Relaxed surfaces of Ta2CdC (R-3m)

Miller indices refer to the conventional cell with roughly a = 3.1 Å, c = 43.8 Å. A slab's termination, or an adsorbate's site, needn't be the most stable one. Unless it was free, the lattice is the bulk crystal's, which may come from another functional.

A (0001) slab (2 C, 2 Cd and 4 Ta atoms), relaxed in PBEsol:
8
Lattice="3.0952 0 0 -1.5476 2.6805 0 0 0 27.1" pbc="T T F"
Cd 0 0 7.459
Ta 1.548 0.894 9.87
C 0 1.787 11.08
Ta 0 0 12.313
Ta 1.548 0.894 14.787
C 0 1.787 16.02
Ta 0 0 17.23
Cd 1.548 0.894 19.641
